Relaxed structures: amorphous Al44Si32Mg24 oxide

A learned potential made each cell by melting and quenching, and DFT then relaxed it at 0 K.

A cell of the glass, with its volume free (Al18Mg10O63Si13), relaxed in r2SCAN+rVV10:
104
Lattice="10.7935 0 0 0 10.7935 0 0 0 10.7935" pbc="T T T"
O 10.553 4.94 0.025
O 9.157 2.266 0.111
Mg 9.916 0.298 0.216
O 5.857 4.3 0.435
O 4.436 9.276 0.382
Al 6.699 5.847 0.499
Mg 1.704 5.451 0.696
Mg 7.182 1.206 0.921
Al 10.211 3.438 0.915
O 1.147 3.07 1.047
O 9.177 7.008 0.979
O 1.188 7.303 1.051
Si 1.828 1.607 1.314
Al 10.503 8.089 1.322
O 8.444 10.726 1.52
O 0.637 0.523 1.552
Al 5.422 9.381 1.882
Mg 2.729 7.945 2.021
O 5.623 0.295 2.095
O 2.954 5.843 2.25
O 6.522 5.924 2.252
O 7.126 2.584 2.415
O 9.466 3.834 2.431
O 6.93 8.571 2.394
O 2.788 1.682 2.58
O 10.171 9.083 2.713
Al 8.4 9.492 2.738
O 4.518 8.178 2.794
Al 0.729 10.279 3.045
Al 5.737 1.669 3.094
Al 5.907 4.52 3.13
O 2.238 9.473 3.109
O 4.784 3.136 3.354
Si 8.392 3.124 3.368
Al 5.995 7.293 3.439
Si 3.242 5.763 3.827
Al 3.134 2.71 3.894
O 4.885 5.71 4.084
O 7.424 4.245 4.206
O 0.329 0.581 4.296
O 2.493 4.359 4.339
O 8.959 2.02 4.357
Mg 3.739 9.15 4.501
O 8.129 9.541 4.53
O 2.69 7.069 4.646
O 6.228 1.24 4.663
O 7.437 6.928 4.73
O 5.66 8.502 4.971
Mg 7.991 0.571 5.249
Si 7.207 8.484 5.438
Si 10.64 1.426 5.544
O 2.656 2.076 5.459
Al 7.554 5.386 5.583
O 4.168 0.011 5.681
O 0.169 3.061 5.677
O 0.277 7.418 5.802
Si 1.809 7.729 5.931
Al 1.992 3.685 5.989
O 2.278 9.288 5.987
Si 5.517 0.794 6.074
Al 2.584 0.279 6.477
O 9.401 0.867 6.493
O 9.034 5.414 6.607
O 6.707 10.664 6.629
O 0.89 0.788 6.796
O 3.477 4.268 6.849
O 6.454 4.805 6.836
O 7.821 8.285 6.93
O 5.305 2.092 6.961
Al 10.306 4.168 6.953
Mg 9.606 7.444 6.96
O 2.52 6.973 7.199
Al 5.09 3.761 7.258
O 1.137 4.656 7.274
Al 10.297 0.237 7.923
O 10.229 9.234 8.007
O 9.423 3.367 8.192
Mg 7.855 4.683 8.247
Mg 7.501 9.894 8.166
O 3.033 0.468 8.31
Al 2.604 4.373 8.426
Si 2.687 7.213 8.766
O 8.735 0.493 8.973
O 1.959 2.872 8.967
O 4.591 3.828 8.998
O 4.155 7.793 8.994
O 7.067 3.101 9.129
Si 1.976 1.315 9.242
Al 8.617 2.237 9.218
O 10.054 6.995 9.178
O 1.615 8.326 9.249
Si 0.021 8.489 9.319
O 5.961 9.72 9.294
O 0.475 0.699 9.377
O 2.491 5.769 9.547
Mg 4.449 0.24 9.952
Si 5.696 3.224 10.038
Si 5.241 8.45 9.978
O 8.038 5.494 10.063
Si 9.48 6.107 10.484
O 5.569 1.714 10.595
O 6.142 7.306 10.592
O 10.342 9.175 10.687
O 2.675 1.111 10.76

A cell of the glass, with its volume free (Al18Mg9O62Si13), relaxed in r2SCAN+rVV10:
102
Lattice="10.5537 0 0 0 10.5537 0 0 0 10.5537" pbc="T T T"
Si 5.87 2.458 0.037
Al 9.342 8.284 0.026
O 8.956 9.967 0.007
O 0.515 7.894 0.239
Si 4.884 7.963 0.511
O 5.548 6.437 0.653
O 2.38 0.172 0.761
Al 2.012 6.935 0.918
O 5.775 9.248 0.903
Mg 8.225 0.891 1.023
O 0.049 4.12 0.966
O 8.236 7.381 1.006
Si 4.793 4.976 1.057
O 3.177 5.158 1.141
O 6.9 2.325 1.269
O 3.526 7.882 1.413
Al 1.822 1.624 1.58
O 5.215 4.281 2.424
O 0.342 1.996 2.495
O 3.066 2.382 2.515
Si 10.446 3.606 2.494
Si 5.79 9.812 2.45
O 7.327 10.418 2.645
O 4.831 0.526 2.716
O 1.867 6.854 2.74
Al 8.361 6.961 2.683
O 9.9 6.191 2.785
Mg 7.042 3.668 2.87
O 7.103 5.85 3.016
Mg 3.416 4.163 3.239
O 9.034 3.561 3.265
O 1.111 4.406 3.349
Al 3.692 7.608 3.29
O 5.263 8.527 3.29
Si 0.707 6.036 3.543
O 2.236 0.482 3.732
Si 3.753 1.333 3.65
O 8.401 8.221 3.915
O 4.185 6.043 4.138
Al 7.755 0.493 4.249
Mg 0.519 1.165 4.326
Al 6.025 5.882 4.389
O 7.016 2.044 4.471
O 4.253 2.652 4.526
O 2.896 8.267 4.725
O 9.355 0.625 4.902
O 6.654 4.36 5.047
O 4.123 0.246 5.141
O 0.712 6.352 5.114
Al 2.598 9.903 5.052
Mg 8.54 3.374 5.217
Si 7.593 8.27 5.282
O 6.944 9.831 5.368
Al 5.712 2.915 5.476
O 6.53 7.131 5.546
Mg 2.881 6.594 5.717
O 10.38 3.582 6.084
O 1.251 10.239 6.099
Al 5.448 10.43 6.18
O 2.152 4.968 6.535
Al 0.349 5.289 6.531
O 8.774 8.34 6.513
O 4.669 3.999 6.622
Mg 9.737 10.224 6.584
O 5.976 1.466 6.79
O 2.279 2.443 6.905
O 8.927 5.67 6.965
Si 3.098 3.778 7.131
O 7.905 3.072 7.199
O 4.122 6.743 7.309
O 4.93 9.274 7.278
Al 0.608 2.704 7.428
Si 9.246 7.176 7.587
O 0.309 6.867 7.67
Si 7.253 1.695 7.821
O 8.276 0.448 7.896
O 0.185 1.1 7.922
Al 1.557 10.312 7.876
Al 7.9 4.635 8.024
Al 4.865 5.268 7.962
Si 4.044 8.208 8.025
O 2.449 8.603 8.046
O 6.48 5.56 8.409
O 3.502 4.286 8.641
O 0.133 9.384 8.594
O 2.883 0.526 8.691
O 0.461 3.886 8.728
Al 1.15 7.745 9.034
O 8.672 7.455 9.058
Al 9.628 0.375 9.221
O 6.715 2.092 9.258
O 4.6 8.066 9.514
O 8.49 4.579 9.666
O 2.11 6.426 9.773
Al 9.84 3.545 10.045
Mg 2.094 4.409 10.014
Si 3.059 1.113 10.153
O 9.45 1.853 10.225
Mg 7.414 6.187 10.201
O 5.393 4.02 10.437
O 4.612 1.462 10.498
O 2.143 2.461 10.526

A cell of the glass, with its volume free (Al18Mg10O63Si13), relaxed in r2SCAN+rVV10:
104
Lattice="10.8193 0 0 0 10.8193 0 0 0 10.8193" pbc="T T T"
O 7.401 7.673 0.064
Al 10.766 8.28 0.113
Mg 5.322 9.55 0.292
O 0.006 4.604 0.356
O 3.224 9.664 0.366
O 8.473 0.463 0.547
O 5.735 0.644 0.455
Al 5.038 4.199 0.725
Si 10.799 3.123 1.096
O 8.627 5.647 1.121
Si 8.257 7.207 1.349
O 3.082 7.235 1.438
Al 7.067 0.422 1.569
O 9.611 8.043 1.614
Si 2.573 8.818 1.637
O 0.916 8.914 1.623
O 6.513 4.107 1.678
O 3.62 4.574 1.657
O 9.468 3.004 2.047
O 6.689 9.58 1.954
O 1.115 2.923 2.255
Al 7.812 3.152 2.571
Al 2.674 3.521 2.74
O 7.369 7.121 2.714
Al 3.451 6.049 2.811
Al 6.746 5.44 2.931
O 7.204 1.545 2.95
O 3.078 9.393 3.003
Al 10.607 8.578 3.156
O 3.823 2.492 3.503
O 5.176 5.834 3.481
Al 7.231 8.9 3.455
O 2.222 4.971 3.608
Mg 10.554 2.847 3.883
O 7.689 4.346 3.861
O 0.814 7.406 3.979
O 9.05 8.772 4.031
O 3.314 7.142 4.249
O 4.847 0.182 4.352
O 5.755 8.458 4.41
Al 2.315 8.595 4.405
O 0.906 9.831 4.404
Al 1.022 5.754 4.644
O 7.478 10.469 4.554
Si 4.505 1.731 4.718
O 10.534 4.629 4.698
O 8.857 2.174 4.831
Si 7.453 1.317 4.866
Al 4.837 6.748 5
O 0.904 1.776 5.064
O 6.041 2.321 5.117
Si 4.938 9.639 5.22
Si 0.737 0.183 5.542
Mg 8.825 4.447 5.496
Al 8.747 9.652 5.58
O 3.452 9.156 5.708
O 4.317 5.215 5.935
O 7.424 5.811 5.939
O 3.632 1.788 6.072
Mg 6.064 4.195 6.113
O 10.039 10.709 6.099
O 1.706 5.968 6.248
O 7.595 0.88 6.58
Al 1.917 2.245 6.648
O 5.53 7.339 6.585
O 8.151 8.384 6.693
O 5.507 9.958 6.719
O 1.78 0.277 6.763
Si 7.12 7.093 6.85
Si 2.969 5.283 6.922
Mg 9.42 1.728 6.993
O 8.45 3.469 7.208
Mg 3.665 0.099 7.309
O 2.787 3.749 7.461
O 0.517 2.332 7.731
Al 6.543 0.134 7.757
Mg 4.271 8.07 7.845
O 6.159 4.246 8.073
O 3.459 6.111 8.302
O 5.129 0.887 8.491
O 7.223 6.873 8.466
O 3.207 9.47 8.483
Si 7.607 3.646 8.58
O 9.539 0.878 8.844
Mg 4.378 4.269 8.843
O 7.493 10.097 9.037
Mg 8.563 8.176 9.055
Al 0.364 1.417 9.21
O 7.228 2.328 9.445
O 8.538 4.6 9.569
O 1.429 0.126 9.651
Si 2.285 9.636 9.75
O 4.958 8.076 9.777
Al 5.636 1.72 9.924
Al 6.185 6.86 9.891
Si 8.784 10.746 9.896
O 9.958 6.843 10.041
O 1.536 8.186 10.041
O 9.738 9.401 10.025
O 4.586 3.036 10.342
Mg 3.345 6.869 10.26
O 5.137 5.595 10.467
Si 9.528 5.364 10.578
O 0.148 2.102 10.755

A cell of the glass, with its volume free (Al18Mg10O63Si13), relaxed in r2SCAN+rVV10:
104
Lattice="10.6372 0 0 0 10.6372 0 0 0 10.6372" pbc="T T T"
O 10.153 5.271 0.242
O 0.917 10.418 0.403
O 9.04 1.603 0.587
O 4.853 5.166 0.951
O 5.834 7.996 1.279
O 10.377 7.62 1.371
Mg 3.293 1.105 1.546
Al 6.221 1.919 1.498
O 3.953 9.888 1.542
Si 10.304 6.022 1.684
O 8.128 8.78 1.771
Al 5.088 6.567 1.988
Si 0.853 10.474 2
O 6.731 0.375 2.081
O 4.681 2.36 2.243
O 7.399 2.968 2.221
Al 6.571 9.276 2.348
Mg 8.694 1.174 2.422
O 1.537 1.225 2.515
O 0.937 5.51 2.474
O 8.87 5.772 2.529
O 3.586 7.344 2.485
O 1.622 9.128 2.512
Al 9.568 8.6 2.655
Si 3.237 8.909 2.659
O 10.033 10.303 2.684
Al 7.502 4.57 2.779
O 6.068 5.547 3.14
O 3.641 4.505 3.64
Si 4.24 2.968 3.676
O 9.878 2.099 3.817
Al 1.883 5.068 3.855
O 6.335 8.921 4.007
Al 1.122 1.979 4.161
O 9.624 7.794 4.202
O 3.472 9.462 4.179
O 3.234 1.877 4.27
O 8.323 4.345 4.385
Al 8.823 6.143 4.477
O 1.222 3.656 4.56
O 5.517 3.333 4.665
Al 5.044 5.266 4.674
Si 8.981 2.932 4.868
O 4.779 6.981 5.011
O 2.222 6.229 5.104
Al 3.466 0.309 5.204
O 7.336 6.732 5.153
Si 6.166 7.854 5.179
O 7.768 1.934 5.339
O 1.44 0.68 5.369
Mg 2.939 8.095 5.621
O 5.109 0.636 5.713
Al 6.082 1.999 5.783
O 10.051 5.953 5.788
Al 10.152 7.758 5.932
O 0.956 8.711 6.165
O 9.739 3.143 6.284
O 4.384 4.781 6.488
Al 2.728 5.539 6.623
Si 1.026 10.325 6.649
O 6.044 8.457 6.686
O 3.002 9.995 6.66
O 10.017 10.612 6.783
Al 10.473 4.621 6.871
Mg 8.777 1.482 7.025
O 8.943 8.055 7.156
O 5.922 2.737 7.434
O 3.043 7.103 7.396
O 7.563 0.012 7.532
O 1.487 4.707 7.476
O 6.789 5.356 7.47
Si 5.597 4.369 7.571
Al 6.101 9.805 7.832
Mg 7.274 7.174 7.909
Al 8.975 9.642 7.863
O 3.277 2.11 8.204
Al 3.126 0.006 8.3
O 1.326 0.103 8.256
O 9.776 4.965 8.454
O 4.907 0.239 8.632
O 8.93 1.989 8.805
Si 2.813 7.522 8.928
Al 5.041 1.985 9.04
O 5.02 4.189 9.112
O 6.431 8.733 9.223
O 3.214 9.054 9.289
Mg 0.94 5.021 9.418
O 1.37 7.098 9.506
O 9.432 9.483 9.542
Si 2.549 2.697 9.567
O 8.116 6.639 9.74
O 4.006 6.685 9.728
Mg 10.493 0.95 9.779
O 0.996 2.602 9.773
Si 8.878 5.251 9.756
O 2.743 4.355 9.993
Si 8.151 2.375 10.131
O 7.975 4.007 10.24
Si 4.181 5.129 10.174
O 6.469 1.975 10.304
Mg 0.381 8.625 10.316
O 3.703 1.95 10.501
Mg 7.921 8.432 10.497
Mg 4.853 8.883 10.458

A cell of the glass, with its volume free (Al18Mg10O63Si13), relaxed in r2SCAN+rVV10:
104
Lattice="10.8148 0 0 0 10.8148 0 0 0 10.8148" pbc="T T T"
O 10.399 3.036 0.04
Si 7.525 7.443 0.239
O 1.011 7.624 0.282
O 6.591 2.372 0.531
O 3.513 6.085 0.508
Si 5.816 3.714 0.944
O 6.115 7.588 0.98
O 8.813 7.13 1.193
O 3.53 8.71 1.268
Al 8.911 0.307 1.38
O 0.29 5.395 1.383
Al 4.487 7.201 1.426
Mg 1.487 0.827 1.489
O 9.861 9.622 1.677
Mg 10.371 3.431 1.839
O 4.436 3.472 1.784
O 6.764 4.681 1.839
Mg 3.012 4.917 2.123
O 3.37 0.348 2.199
O 7.388 0.258 2.179
O 1.464 2.631 2.159
Al 9.853 6.289 2.327
O 9.895 1.387 2.373
Si 3.057 9.628 2.523
O 1.406 9.716 2.599
Mg 4.311 1.857 2.825
O 9.117 4.784 2.964
O 4.074 6.449 2.989
Si 10.727 9.134 2.996
Si 7.485 5.003 3.254
O 10.608 7.562 3.252
O 7.346 6.572 3.584
Si 7.02 0.281 3.7
Si 1.563 2.87 3.754
O 1.724 4.494 3.797
O 3.64 9.035 3.916
Al 9.962 0.96 4.086
O 5.843 1.41 4.065
O 6.532 9.607 4.107
O 2.998 2.256 4.284
O 10.286 10.007 4.338
O 6.897 4.067 4.421
Al 3.953 7.316 4.476
Al 6.999 7.946 4.542
O 0.334 2.157 4.563
O 8.267 0.718 4.715
Al 6.259 2.725 5.284
Mg 4.859 9.791 5.325
O 5.441 7.704 5.351
Mg 1.754 5.188 5.557
O 8.474 8.033 5.563
O 2.994 6.648 5.762
Al 3.183 2.366 6.021
O 0.839 8.526 6.172
O 4.8 3.077 6.28
Al 10.019 9.022 6.251
O 7.472 2.309 6.486
O 6.028 10.809 6.509
Al 7.741 0.549 6.61
O 3.375 0.753 6.615
O 2.001 3.486 6.609
O 3.545 8.976 6.755
O 8.78 5.624 7.043
Si 8.279 7.212 7.018
Al 2.034 7.598 7.004
O 9.061 10.311 7.139
O 1.04 5.928 7.263
Mg 8.039 3.883 7.427
Mg 5.005 7.628 7.356
O 6.893 7.577 7.625
Si 3.125 10.308 7.593
O 9.664 7.765 7.681
Al 4.946 3.575 8.028
O 6.328 4.695 7.997
Al 5.524 0.497 8.143
Al 1.656 4.374 8.135
Al 10.253 5.993 8.065
O 1.62 10.284 8.121
O 10.653 4.014 8.318
O 3.478 4.473 8.47
O 7.205 0.322 8.65
O 2.606 7.516 8.745
O 0.094 1.487 8.821
O 5.552 2.126 8.802
O 4.206 10.379 8.805
O 8.484 2.833 9.014
O 4.939 6.644 9.068
Al 8.585 10.129 9.192
Si 0.664 0.051 9.297
Si 10.099 2.832 9.346
Si 6.147 5.612 9.346
O 10.307 9.774 9.466
Al 3.312 6.002 9.563
O 1.662 5.171 9.848
O 10.162 6.299 9.78
Al 7.296 1.77 9.86
O 7.475 6.195 9.988
O 8.058 8.745 10.214
O 5.506 4.511 10.369
Mg 2.412 8.79 10.372
O 8.602 0.635 10.531
O 1.576 10.735 10.623
Si 0.63 6.077 10.743
Mg 10.017 8.357 10.807

A cell of the glass, with its volume free (Al18Mg10O63Si13), relaxed in r2SCAN+rVV10:
104
Lattice="10.6217 0 0 0 10.6217 0 0 0 10.6217" pbc="T T T"
O 6.268 2.188 0.042
O 2.096 2.048 0.094
Al 0.428 4.986 0.32
Mg 8.071 1.624 0.523
O 6.701 6.271 0.546
Mg 4.013 10.583 0.549
Si 9.971 7.487 0.563
O 8.096 3.783 0.698
O 5.107 8.804 0.67
O 9.922 1.436 0.829
O 4.299 4.086 0.959
O 0.759 6.752 0.978
Al 3.074 2.842 1.382
Mg 6.077 3.374 1.543
O 8.977 7.875 1.749
O 4.216 1.573 1.934
O 10.533 4.33 1.85
O 3.248 7.092 1.912
Si 4.327 8.267 2.045
Al 8.897 3.659 2.329
Mg 7.427 6.813 2.369
O 3.498 9.631 2.396
O 7.7 2.209 2.505
Al 1.608 6.985 2.468
O 2.094 3.286 2.685
O 1.039 0.567 2.807
O 5.58 7.729 2.892
O 8.099 5.047 3.029
O 0.918 8.409 3.168
Al 1.95 9.839 3.239
Si 0.804 3.988 3.304
Si 4.709 1.633 3.507
O 1.159 5.66 3.514
O 6.01 0.617 3.591
O 10.068 2.92 3.611
O 5.327 3.241 3.58
Mg 9.358 8.734 3.565
O 8.885 0.189 3.655
Si 7.552 1.166 3.774
Al 10.452 1.178 3.828
O 3.623 5.246 4.197
O 7.767 7.603 4.206
O 3.574 1.463 4.577
Si 4.947 4.495 4.616
Al 6.034 7.55 4.57
O 6.015 5.729 4.758
Mg 8 5.656 4.817
O 2.134 9.821 4.992
O 1.168 3.941 5.055
Al 2.169 5.477 5.069
O 7.614 1.824 5.211
O 9.963 8.66 5.439
O 0.536 1.24 5.513
O 5.029 8.587 5.487
Al 2.497 0.82 5.796
O 1.504 6.963 5.842
Al 1.067 8.68 5.76
O 4.82 3.772 6.094
Al 0.638 2.887 6.397
O 7.753 4.336 6.368
Al 7.751 2.57 6.716
O 7.841 6.815 6.716
Al 9.121 8.013 6.813
Si 4.761 9.402 6.839
O 2.942 5.374 6.872
O 3.659 10.582 6.898
O 2.076 2.084 7.229
O 9.511 2.413 7.208
Si 4.34 4.688 7.349
Mg 10.267 0.433 7.418
Si 7.212 5.492 7.403
Al 1.262 6.15 7.441
O 1.009 9.515 7.408
O 6.208 9.956 7.354
O 0.63 4.47 7.545
O 5.629 5.673 7.637
O 8.76 9.538 7.718
O 10.342 7.158 7.78
O 4.277 8.295 7.944
O 6.591 2.225 7.976
Mg 9.599 3.972 8.417
Si 7.314 9.614 8.488
Mg 2.62 0.426 8.6
O 1.941 7.227 8.746
Al 0.575 8.451 8.738
Mg 2.011 3.433 8.825
O 3.99 4.066 8.804
O 7.9 4.96 8.77
O 0.571 0.86 9.122
Si 3.313 7.995 9.182
O 7.007 8.21 9.209
Si 6.002 1.443 9.278
O 4.515 0.808 9.394
O 7.251 0.254 9.531
O 0.059 3.401 9.913
O 4.246 6.793 9.922
O 2.777 9.352 9.873
O 10.266 8.668 10.159
O 2.031 4.892 10.26
Al 3.741 5.09 10.299
Al 5.881 7.556 10.323
Si 0.439 1.816 10.423
O 9.527 6.018 10.445
Al 7.934 5.259 10.486
